Relaxed structures from a DFT study of the Σ29 (520)[001] symmetric tilt grain boundary in diamond-cubic C

They can include metastable forms and reference structures, such as a clean host or a free molecule. Learned potentials proposed many of the starting structures, and made any amorphous part.

One form of the boundary (C124), relaxed in r2SCAN:
124
Lattice="3.56 0 0 -1.78 9.5857 0 0 0 20.714" pbc="T T T"
C 0.672 4.297 0.092
C -0.221 1.491 0.29
C -1.099 8.279 0.401
C 1.557 5.455 0.557
C 2.445 2.636 0.8
C -0.211 9.441 0.919
C 0.67 6.619 1.032
C -0.224 3.792 1.265
C 0.677 0.996 1.468
C 1.57 7.786 1.531
C 2.443 4.95 1.717
C 1.557 2.139 1.988
C 0.693 8.95 2.052
C -0.227 6.12 2.157
C 0.657 3.294 2.457
C 3.352 0.498 2.655
C -1.107 7.284 2.653
C 1.541 4.45 2.889
C 2.453 1.649 3.196
C -0.168 8.46 3.161
C 0.652 5.615 3.274
C -0.247 2.827 3.681
C 1.518 6.739 3.745
C -1.058 9.561 3.82
C 2.414 4.01 4.107
C 0.693 7.878 4.253
C 1.567 1.159 4.403
C -0.234 5.219 4.407
C 0.634 2.378 4.906
C -1.138 6.349 4.863
C 1.88 8.648 4.917
C -0.449 7.621 5.251
C 1.428 3.608 5.377
C 0.561 4.836 5.582
C 2.255 0.791 5.798
C 1.739 5.801 6.049
C -0.06 1.812 6.188
C 1.168 9.053 6.172
C -0.619 4.928 6.614
C 0.237 7.844 6.61
C 1.112 0.99 6.824
C 2.089 3.735 6.889
C 1.082 6.626 7.145
C -1.51 9.41 7.329
C 2.877 2.588 7.401
C 0.192 5.483 7.726
C -0.658 8.258 7.798
C 1.97 1.497 7.983
C 1.115 4.277 8.101
C 2.004 7.107 8.298
C 2.894 0.325 8.468
C 0.226 3.118 8.575
C -0.68 5.957 8.841
C 0.227 8.749 8.965
C 1.103 1.979 9.117
C 1.999 4.781 9.283
C 1.112 7.602 9.474
C 0.213 0.816 9.618
C -0.671 3.626 9.752
C 0.217 6.455 9.987
C -0.671 9.241 10.122
C 1.996 2.471 10.252
C 1.108 5.289 10.449
C 2.001 8.095 10.647
C 2.879 1.307 10.758
C 0.223 4.131 10.914
C -0.665 6.95 11.157
C 1.991 0.144 11.276
C 1.111 2.967 11.389
C 2.005 5.794 11.622
C 1.103 8.589 11.825
C 0.21 1.799 11.888
C -0.663 4.635 12.074
C 0.223 7.446 12.345
C 1.087 0.635 12.409
C 2.007 3.466 12.514
C 1.123 6.292 12.814
C 2.887 2.301 13.01
C -1.571 9.088 13.012
C 0.239 5.136 13.246
C 1.948 1.126 13.518
C 1.128 3.971 13.631
C -0.673 7.937 13.553
C 2.027 6.759 14.038
C 0.262 2.846 14.102
C 2.838 0.025 14.177
C -0.634 5.576 14.464
C 1.087 1.708 14.61
C 2.014 4.367 14.764
C 0.213 8.426 14.76
C 2.918 3.237 15.22
C -0.1 0.938 15.274
C 1.146 7.208 15.263
C 2.229 1.965 15.608
C 0.352 5.977 15.734
C 1.219 4.749 15.939
C -0.475 8.794 16.155
C 0.041 3.784 16.406
C 0.612 0.533 16.529
C 1.84 7.773 16.545
C 1.543 1.742 16.968
C 2.399 4.658 16.971
C -0.309 5.851 17.246
C 0.668 8.596 17.181
C 0.698 2.96 17.502
C 3.29 0.176 17.686
C -1.097 6.997 17.758
C 1.588 4.102 18.083
C 2.439 1.328 18.155
C -0.19 8.089 18.34
C 0.665 5.308 18.458
C -0.224 2.479 18.655
C -1.113 9.26 18.825
C 1.554 6.467 18.932
C 2.46 3.628 19.198
C 1.553 0.837 19.322
C 0.677 7.607 19.474
C -0.219 4.804 19.64
C 0.668 1.984 19.831
C 1.567 8.769 19.975
C 2.451 5.959 20.109
C 1.563 3.131 20.344
C 2.451 0.345 20.479
C -0.216 7.115 20.609

One form of the boundary (C124), relaxed in r2SCAN:
124
Lattice="3.56 0 0 -1.78 9.5857 0 0 0 20.6423" pbc="T T T"
C 0.52 2.799 0.133
C 3.186 0 0.256
C -1.26 6.787 0.38
C 1.423 3.96 0.605
C 2.3 1.151 0.782
C -0.382 7.94 0.886
C 0.54 5.12 1.068
C -0.361 2.306 1.29
C -1.273 9.097 1.41
C 1.416 6.291 1.528
C 2.318 3.458 1.78
C 1.408 0.661 1.946
C 0.497 7.45 2.034
C -0.342 4.616 2.231
C 0.536 1.812 2.454
C 1.364 8.603 2.542
C 2.328 5.792 2.647
C 1.434 2.957 2.975
C 2.28 0.16 3.124
C -0.393 6.947 3.188
C 0.563 4.119 3.424
C 3.234 1.336 3.623
C -1.37 8.119 3.673
C 1.486 5.316 3.755
C 2.37 2.457 4.18
C 0.581 6.429 4.281
C -0.511 9.22 4.256
C -0.372 3.634 4.657
C 0.528 0.832 4.821
C 1.287 7.612 4.836
C 2.34 4.841 4.9
C 1.78 1.742 5.417
C 0 5.718 5.417
C 0 8.469 5.417
C 1.22 4.841 5.934
C 3.032 0.832 6.013
C -1.287 7.612 5.998
C 0.372 3.634 6.177
C -0.581 6.429 6.553
C 0.511 9.22 6.578
C 1.19 2.457 6.654
C 2.074 5.316 7.079
C 0.326 1.336 7.211
C 1.37 8.119 7.161
C -0.563 4.119 7.41
C 0.393 6.947 7.646
C 1.28 0.16 7.71
C 2.126 2.957 7.859
C 1.232 5.792 8.187
C -1.364 8.603 8.292
C 3.025 1.812 8.38
C 0.342 4.616 8.603
C -0.497 7.45 8.8
C 2.152 0.661 8.888
C 1.242 3.458 9.054
C 2.144 6.291 9.306
C 1.273 9.097 9.424
C 0.361 2.306 9.544
C -0.54 5.12 9.766
C 0.382 7.94 9.948
C 1.26 1.151 10.052
C 2.137 3.96 10.228
C 1.26 6.787 10.454
C 0.374 0 10.578
C -0.52 2.799 10.701
C 0.357 5.625 10.927
C -0.52 8.435 11.103
C 2.162 1.645 11.207
C 1.24 4.466 11.389
C 2.141 7.28 11.611
C 3.053 0.488 11.731
C 0.364 3.295 11.85
C -0.538 6.127 12.102
C 0.372 8.925 12.267
C 1.283 2.136 12.355
C 2.122 4.97 12.552
C 1.245 7.773 12.775
C 0.416 0.983 12.863
C -0.548 3.794 12.968
C 0.346 6.629 13.297
C -0.5 9.425 13.445
C 2.173 2.638 13.509
C 1.217 5.466 13.745
C -1.454 8.249 13.944
C 3.15 1.466 13.994
C 0.294 4.27 14.076
C -0.59 7.129 14.501
C 2.291 0.365 14.577
C 1.199 3.157 14.602
C 2.152 5.951 14.978
C 1.252 8.753 15.142
C 0.493 1.973 15.157
C -0.56 4.745 15.221
C 1.78 1.117 15.738
C 1.78 3.867 15.738
C 0 7.844 15.738
C 3.067 1.973 16.319
C 0.56 4.745 16.255
C -1.252 8.753 16.334
C 1.408 5.951 16.498
C 1.269 0.365 16.899
C 2.361 3.157 16.874
C 0.59 7.129 16.976
C -0.294 4.27 17.4
C 0.41 1.466 17.482
C 1.454 8.249 17.532
C 2.343 5.466 17.731
C 1.387 2.638 17.967
C 0.5 9.425 18.032
C -0.346 6.629 18.18
C 0.548 3.794 18.508
C 3.144 0.983 18.613
C -1.245 7.773 18.701
C 1.438 4.97 18.924
C 2.277 2.136 19.121
C -0.372 8.925 19.21
C 0.538 6.127 19.375
C -0.364 3.295 19.627
C 0.507 0.488 19.745
C 1.419 7.28 19.865
C 2.32 4.466 20.087
C 1.398 1.645 20.269
C 0.52 8.435 20.373
C -0.357 5.625 20.55

One form of the boundary (C124), relaxed in r2SCAN:
124
Lattice="3.56 0 0 -1.78 9.5857 0 0 0 20.7727" pbc="T T T"
C 0.736 7.108 0.086
C -0.173 4.3 0.236
C 0.758 1.486 0.406
C 1.631 8.272 0.561
C 2.509 5.444 0.778
C 1.632 2.644 0.901
C 0.75 9.423 1.077
C -0.155 6.614 1.263
C 0.688 3.818 1.369
C -0.126 0.984 1.559
C -1.036 7.804 1.715
C 1.588 4.926 1.924
C 2.576 2.11 2.044
C -0.153 8.951 2.241
C 0.766 6.128 2.421
C -0.149 3.289 2.544
C 0.736 0.535 2.755
C 1.665 7.328 2.848
C 2.21 4.105 3.098
C 1.701 1.712 3.224
C 0.715 8.456 3.403
C 1.051 3.074 3.533
C 0.143 5.898 3.794
C 3.335 0.006 3.901
C -1.015 6.928 4.03
C 2.633 4.907 4.27
C 2.487 1.161 4.444
C -0.229 8.043 4.608
C 1.537 5.947 4.698
C 0.69 3.143 5.003
C -1.163 9.153 5.076
C 0.067 1.83 5.344
C 1.286 0.827 5.503
C -0.458 4.167 5.461
C 0.42 7.584 5.91
C 1.926 3.331 6.025
C 1.059 6.182 6.121
C 1.653 8.581 6.298
C 2.809 2.163 6.56
C 0.195 4.973 6.629
C 1.929 1.001 6.936
C -0.741 7.749 6.906
C 1.096 3.849 7.192
C 1.988 6.555 7.318
C 0.994 9.402 7.446
C 0.16 2.672 7.675
C -0.712 5.429 7.809
C 0.108 8.283 8.041
C 1.028 1.484 8.118
C 1.96 4.297 8.338
C 1.048 7.097 8.482
C 0.135 0.326 8.609
C 2.836 3.144 8.837
C 0.172 5.942 8.972
C -0.759 8.768 9.162
C 1.933 1.979 9.301
C 1.062 4.791 9.482
C 1.925 7.599 9.642
C 2.813 0.821 9.785
C 0.164 3.638 9.995
C -0.727 6.442 10.127
C 0.135 9.259 10.304
C 1.044 2.478 10.473
C 1.953 5.286 10.623
C 1.022 8.1 10.792
C 0.149 1.314 10.947
C -0.729 4.142 11.164
C 0.148 6.941 11.288
C 1.03 0.163 11.463
C 1.935 2.972 11.65
C 1.092 5.768 11.756
C 1.906 8.601 11.945
C 2.816 1.782 12.101
C 0.192 4.659 12.31
C -0.796 7.476 12.43
C 1.933 0.634 12.627
C 1.014 3.458 12.808
C 1.929 6.297 12.93
C 1.044 9.051 13.142
C 0.115 2.258 13.235
C -0.43 5.48 13.484
C 0.079 7.874 13.61
C 1.065 1.13 13.789
C 0.729 6.511 13.92
C 1.637 3.687 14.18
C -1.555 9.579 14.288
C 2.795 2.657 14.416
C -0.853 4.679 14.656
C -0.707 8.425 14.83
C 2.009 1.542 14.995
C 0.243 3.638 15.084
C 1.09 6.443 15.389
C 2.943 0.433 15.462
C 1.713 7.755 15.73
C 2.238 5.418 15.847
C 0.494 8.759 15.889
C 1.36 2.002 16.296
C -0.146 6.255 16.412
C 0.721 3.403 16.507
C 0.127 1.004 16.684
C -1.029 7.423 16.946
C 1.585 4.613 17.015
C 2.521 1.837 17.293
C -0.149 8.584 17.323
C 0.685 5.737 17.578
C -0.208 3.03 17.705
C 0.786 0.184 17.833
C 1.62 6.913 18.062
C 2.492 4.157 18.195
C 1.672 1.303 18.427
C 0.752 8.102 18.504
C -0.18 5.289 18.724
C 0.732 2.489 18.868
C 1.645 9.26 18.995
C -1.056 6.442 19.223
C 1.608 3.644 19.359
C 2.539 0.818 19.549
C -0.153 7.607 19.687
C 0.718 4.794 19.869
C -0.145 1.986 20.028
C -1.033 8.765 20.171
C 1.616 5.948 20.382
C 2.507 3.144 20.513
C 1.645 0.327 20.69

The cleaved cell (C124), relaxed in r2SCAN:
124
Lattice="3.56 0 0 -1.78 9.5857 0 0 0 33.714" pbc="T T F"
C 0.621 4.695 6.699
C 1.124 3.377 6.955
C 1.625 5.702 7.035
C 0.461 2.145 7.353
C 0.735 9.19 7.429
C -0.665 4.962 7.476
C 0.247 7.951 7.772
C 1.249 0.861 7.863
C 2.159 3.72 7.969
C 1.038 6.644 8.119
C -1.591 9.457 8.315
C 2.981 2.567 8.464
C 0.158 5.5 8.692
C -0.78 8.246 8.803
C 2.048 1.454 9.017
C 1.139 4.294 9.167
C 1.958 7.094 9.309
C 2.898 0.323 9.536
C 0.264 3.124 9.646
C -0.702 5.957 9.844
C 0.193 8.754 10.01
C 1.139 1.971 10.149
C 1.998 4.793 10.326
C 1.078 7.594 10.494
C 0.234 0.809 10.664
C -0.659 3.63 10.799
C 0.202 6.451 11.006
C -0.676 9.237 11.168
C 2.013 2.466 11.292
C 1.105 5.294 11.488
C 1.988 8.09 11.677
C 2.891 1.305 11.8
C 0.226 4.134 11.956
C -0.677 6.946 12.184
C 1.995 0.141 12.318
C 1.116 2.964 12.427
C 1.998 5.795 12.659
C 0.216 1.797 12.929
C 1.1 8.585 12.861
C -0.664 4.636 13.113
C 1.09 0.633 13.449
C 0.218 7.444 13.377
C 2.009 3.464 13.553
C 1.12 6.291 13.851
C 2.89 2.3 14.049
C -1.571 9.084 14.049
C 0.237 5.136 14.285
C 1.95 1.123 14.558
C -0.674 7.934 14.59
C 1.128 3.97 14.668
C 0.263 2.845 15.14
C 2.025 6.758 15.076
C 2.838 0.022 15.215
C -0.636 5.575 15.502
C 1.088 1.706 15.648
C 2.013 4.366 15.802
C 0.213 8.423 15.798
C -0.099 0.935 16.312
C 2.918 3.236 16.258
C 1.146 7.206 16.302
C 2.23 1.963 16.645
C 0.352 5.977 16.773
C 1.218 4.75 16.976
C -0.475 8.789 17.196
C 0.041 3.785 17.442
C 0.612 0.528 17.566
C 1.839 7.769 17.586
C 1.543 1.74 18.002
C 2.398 4.659 18.008
C 0.668 8.59 18.222
C -0.309 5.85 18.288
C 0.698 2.961 18.536
C 3.29 0.17 18.723
C -1.097 6.993 18.803
C 1.588 4.105 19.121
C 2.439 1.325 19.187
C -0.19 8.082 19.384
C 0.665 5.308 19.503
C -0.224 2.481 19.684
C -1.114 9.253 19.861
C 1.554 6.463 19.982
C 2.46 3.633 20.233
C 1.551 0.832 20.349
C 0.677 7.597 20.523
C -0.22 4.806 20.689
C 0.667 1.987 20.851
C 1.568 8.758 21.013
C 2.45 5.956 21.167
C 1.562 3.139 21.372
C 2.452 0.336 21.499
C -0.215 7.102 21.67
C 0.672 4.301 21.86
C -0.224 1.494 22.006
C -1.097 8.263 22.157
C 1.555 5.455 22.343
C 2.444 2.647 22.525
C -0.21 9.427 22.649
C 0.669 6.607 22.832
C -0.229 3.8 23.037
C 0.671 1 23.154
C 1.574 7.768 23.302
C 2.442 4.959 23.512
C 1.546 2.154 23.673
C 0.705 8.926 23.784
C -0.237 6.111 23.994
C 0.667 3.295 24.223
C 3.364 0.504 24.307
C -1.113 7.278 24.457
C 1.534 4.46 24.719
C 2.412 1.68 24.814
C -0.172 8.424 24.897
C 0.665 5.628 25.192
C -0.257 2.799 25.41
C -1.002 9.521 25.407
C 1.465 6.796 25.667
C 2.523 4.071 25.801
C 1.629 1.104 26.022
C 0.666 8.009 26.147
C -0.339 5.259 26.259
C 0.339 1.815 26.485
C 1.771 8.972 26.577
C -1.06 6.5 26.67
C 2.98 0.848 26.851
C -0.565 7.751 27.015

The cleaved cell (C124), relaxed in r2SCAN:
124
Lattice="3.56 0 0 -1.78 9.5857 0 0 0 33.714" pbc="T T F"
C 0.531 4.642 6.71
C 2.381 0.771 6.974
C 0.959 3.333 6.974
C 1.581 5.662 7.042
C 1.09 9.106 7.327
C 0.136 2.046 7.423
C -0.743 4.92 7.495
C 0.33 7.89 7.753
C 1.17 1.041 7.864
C 2.028 3.695 8.035
C 1.048 6.603 8.129
C -1.436 9.419 8.351
C 2.896 2.604 8.589
C 0.139 5.475 8.721
C -0.639 8.254 8.843
C 2.018 1.484 9.09
C 1.097 4.293 9.207
C 2.005 7.092 9.328
C 2.924 0.325 9.551
C 0.225 3.137 9.713
C -0.696 5.952 9.876
C 0.247 8.747 10.037
C 1.114 1.974 10.214
C 1.986 4.796 10.365
C 1.118 7.593 10.523
C 0.232 0.811 10.704
C -0.673 3.638 10.857
C 0.219 6.451 11.037
C -0.657 9.236 11.197
C 2.004 2.47 11.346
C 1.107 5.297 11.527
C 2.01 8.089 11.71
C 2.889 1.304 11.843
C 0.223 4.14 12.005
C -0.661 6.948 12.219
C 2.001 0.141 12.355
C 1.113 2.968 12.476
C 2.006 5.799 12.698
C 1.111 8.585 12.896
C 0.217 1.798 12.972
C -0.661 4.641 13.158
C 0.229 7.445 13.414
C 1.095 0.633 13.488
C 2.011 3.467 13.597
C 1.128 6.295 13.89
C 2.892 2.301 14.092
C -1.564 9.085 14.088
C 0.242 5.14 14.327
C 1.954 1.124 14.599
C -0.667 7.936 14.628
C 1.131 3.972 14.711
C 2.032 6.761 15.115
C 0.267 2.846 15.182
C 2.844 0.023 15.255
C -0.63 5.579 15.543
C 1.092 1.707 15.69
C 2.018 4.369 15.842
C 0.219 8.426 15.839
C 2.922 3.238 16.299
C 1.152 7.209 16.342
C -0.094 0.936 16.354
C 2.235 1.964 16.687
C 0.357 5.981 16.812
C 1.223 4.753 17.015
C -0.469 8.792 17.238
C 0.046 3.788 17.481
C 0.618 0.529 17.609
C 1.845 7.772 17.628
C 1.549 1.74 18.044
C 2.403 4.663 18.046
C -0.304 5.855 18.326
C 0.674 8.592 18.266
C 0.703 2.962 18.575
C 3.297 0.171 18.768
C -1.092 6.998 18.845
C 2.445 1.324 19.23
C 1.592 4.108 19.155
C -0.184 8.085 19.431
C 0.668 5.315 19.535
C -0.219 2.479 19.723
C -1.106 9.254 19.911
C 1.557 6.47 20.021
C 2.465 3.635 20.264
C 1.562 0.831 20.397
C 0.681 7.602 20.572
C -0.218 4.814 20.713
C 0.677 1.983 20.892
C 1.575 8.76 21.068
C 2.45 5.965 21.202
C 1.566 3.139 21.396
C 2.464 0.334 21.556
C -0.215 7.109 21.722
C 0.672 4.312 21.869
C -0.205 1.489 22.058
C -1.094 8.267 22.221
C 1.551 5.465 22.367
C 2.458 2.646 22.543
C -0.195 9.427 22.717
C 0.663 6.612 22.884
C -0.231 3.81 23.02
C 0.707 0.992 23.227
C 1.569 7.771 23.375
C 2.426 4.967 23.525
C 1.591 2.159 23.698
C 0.71 8.937 23.868
C -0.258 6.11 24.041
C 0.666 3.319 24.153
C 3.388 0.493 24.406
C -1.134 7.275 24.532
C 1.516 4.447 24.666
C 2.565 1.651 24.903
C -0.152 8.482 25.017
C 0.584 5.554 25.224
C -0.186 2.866 25.378
C 0.748 0.044 25.594
C 1.406 6.703 25.727
C 2.315 3.855 25.823
C 1.537 1.36 25.935
C 0.67 7.942 26.229
C 1.048 2.603 26.265
C -0.455 5.131 26.335
C -1.118 6.357 26.741
C 1.941 8.682 26.673
C -0.616 7.673 27.005
